Relaxed surfaces of CuAg5 (P-62m)

Miller indices refer to the conventional cell with roughly a = 4.9 Å, c = 4.7 Å. A slab's termination, or an adsorbate's site, needn't be the most stable one. Unless it was free, the lattice is the bulk crystal's, which may come from another functional.

A (11-21) slab (20 Ag and 4 Cu atoms), relaxed in RPBE with the first 12 atoms held:
24
Lattice="6.9713 0 0 1.4617 6.8163 0 0 0 21.5019" pbc="T T F"
Ag 4.136 1.508 5.959
Ag 2.341 3.728 5.959
Ag 7.404 5.985 6.005
Ag 6.976 1.903 6.32
Ag 3.324 6.422 6.32
Cu 5.116 4.135 6.522
Ag 2.248 1.817 8.235
Ag 7.383 4.129 8.188
Ag 5.585 6.353 8.188
Cu 0 0 8.576
Ag 5.135 2.272 8.576
Ag 3.298 4.544 8.576
Ag 7.423 2.195 10.427
Ag 5.51 4.454 10.44
Ag 3.703 6.797 10.427
Ag 5.154 0.417 10.788
Cu 3.31 2.675 10.82
Ag 1.488 4.952 10.788
Ag 5.554 2.649 12.718
Ag 3.755 4.875 12.718
Ag 0.349 0.282 12.795
Cu 6.56 5.302 12.77
Ag 3.32 0.787 12.989
Ag 1.466 3.082 12.989

A (11-21) slab with H added as an adsorbate (20 Ag, 4 Cu and 1 H atoms), relaxed in RPBE with the first 12 atoms held:
25
Lattice="6.9713 0 0 1.4617 6.8163 0 0 0 21.5019" pbc="T T F"
Ag 4.136 1.508 5.959
Ag 2.341 3.728 5.959
Ag 7.404 5.985 6.005
Ag 6.976 1.903 6.32
Ag 3.324 6.422 6.32
Cu 5.116 4.135 6.522
Ag 2.248 1.817 8.235
Ag 7.383 4.129 8.188
Ag 5.585 6.353 8.188
Cu 0 0 8.576
Ag 5.135 2.272 8.576
Ag 3.298 4.544 8.576
Ag 7.432 2.203 10.426
Ag 5.525 4.456 10.428
Ag 3.702 6.794 10.416
Ag 5.16 0.411 10.755
Ag 1.482 4.951 10.826
Cu 3.327 2.662 10.863
Ag 5.571 2.622 12.676
Ag 3.746 4.848 12.743
Ag 0.354 0.29 12.753
Cu 6.545 5.321 12.821
Ag 3.334 0.791 13.001
Ag 1.475 3.062 12.976
H 5.226 5.795 13.736

A (11-21) slab with H added as an adsorbate (20 Ag, 4 Cu and 1 H atoms), relaxed in RPBE with the first 12 atoms held:
25
Lattice="6.9713 0 0 1.4617 6.8163 0 0 0 21.5019" pbc="T T F"
Ag 3.309 0.785 5.998
Ag 1.461 3.071 5.998
Ag 0.352 0.285 6.204
Cu 6.558 5.301 6.184
Ag 5.549 2.644 6.282
Ag 3.749 4.871 6.282
Ag 5.135 0.394 8.188
Cu 3.298 2.666 8.188
Ag 1.462 4.938 8.188
Ag 5.547 4.483 8.529
Ag 7.422 2.203 8.576
Ag 3.71 6.795 8.576
Ag 5.132 2.251 10.359
Ag 3.277 4.546 10.359
Cu 8.427 6.812 10.413
Ag 2.246 1.815 10.758
Ag 7.373 4.12 10.841
Ag 5.574 6.346 10.841
Cu 5.099 4.121 12.532
Ag 6.986 1.885 12.628
Ag 3.308 6.436 12.628
Ag 4.139 1.484 13.029
Ag 2.319 3.736 13.029
Ag 7.405 5.985 12.98
H 4.152 3.356 13.702

A (11-21) slab with H added as an adsorbate (20 Ag, 4 Cu and 1 H atoms), relaxed in RPBE with the first 12 atoms held:
25
Lattice="6.9713 0 0 1.4617 6.8163 0 0 0 21.5019" pbc="T T F"
Ag 4.136 1.508 5.959
Ag 2.341 3.728 5.959
Ag 7.404 5.985 6.005
Ag 6.976 1.903 6.32
Ag 3.324 6.422 6.32
Cu 5.116 4.135 6.522
Ag 2.248 1.817 8.235
Ag 7.383 4.129 8.188
Ag 5.585 6.353 8.188
Cu 0 0 8.576
Ag 5.135 2.272 8.576
Ag 3.298 4.544 8.576
Ag 3.692 6.787 10.425
Ag 7.427 2.178 10.476
Ag 5.524 4.467 10.461
Ag 1.479 4.961 10.724
Ag 5.124 0.422 10.783
Cu 3.277 2.718 10.838
Ag 5.509 2.621 12.682
Ag 3.789 4.897 12.694
Ag 0.315 0.275 12.843
Cu 6.564 5.338 12.83
Ag 3.243 0.854 12.949
Ag 1.416 3.177 13.024
H 8.007 5.177 13.592

A (11-21) slab with CO added as an adsorbate (20 Ag, 1 C, 4 Cu and 1 O atoms), relaxed in RPBE with the first 12 atoms held:
26
Lattice="6.9713 0 0 1.4617 6.8163 0 0 0 21.5019" pbc="T T F"
Ag 4.136 1.508 5.959
Ag 2.341 3.728 5.959
Ag 7.404 5.985 6.005
Ag 6.976 1.903 6.32
Ag 3.324 6.422 6.32
Cu 5.116 4.135 6.522
Ag 2.248 1.817 8.235
Ag 7.383 4.129 8.188
Ag 5.585 6.353 8.188
Cu 0 0 8.576
Ag 5.135 2.272 8.576
Ag 3.298 4.544 8.576
Ag 7.409 2.191 10.401
Ag 3.697 6.784 10.401
Ag 5.545 4.481 10.473
Ag 5.143 0.382 10.782
Cu 3.314 2.678 10.787
Ag 1.453 4.947 10.783
Ag 5.527 2.61 12.645
Ag 3.712 4.855 12.646
Ag 0.373 0.3 12.734
Ag 3.283 0.797 12.936
Ag 1.47 3.04 12.935
Cu 6.571 5.311 12.887
C 6.623 5.361 14.749
O 6.641 5.381 15.902

A (11-21) slab with CO added as an adsorbate (20 Ag, 1 C, 4 Cu and 1 O atoms), relaxed in RPBE with the first 12 atoms held:
26
Lattice="6.9713 0 0 1.4617 6.8163 0 0 0 21.5019" pbc="T T F"
Ag 3.309 0.785 5.998
Ag 1.461 3.071 5.998
Ag 0.352 0.285 6.204
Cu 6.558 5.301 6.184
Ag 5.549 2.644 6.282
Ag 3.749 4.871 6.282
Ag 5.135 0.394 8.188
Cu 3.298 2.666 8.188
Ag 1.462 4.938 8.188
Ag 5.547 4.483 8.529
Ag 7.422 2.203 8.576
Ag 3.71 6.795 8.576
Ag 5.132 2.284 10.399
Ag 3.309 4.538 10.399
Cu 8.423 6.808 10.376
Ag 2.242 1.812 10.759
Ag 7.362 4.124 10.806
Ag 5.576 6.334 10.806
Ag 6.967 1.87 12.619
Ag 3.289 6.42 12.619
Cu 5.127 4.143 12.656
Ag 4.099 1.458 12.979
Ag 2.285 3.702 12.979
Ag 7.426 6.002 12.95
C 5.254 4.249 14.529
O 5.301 4.29 15.683
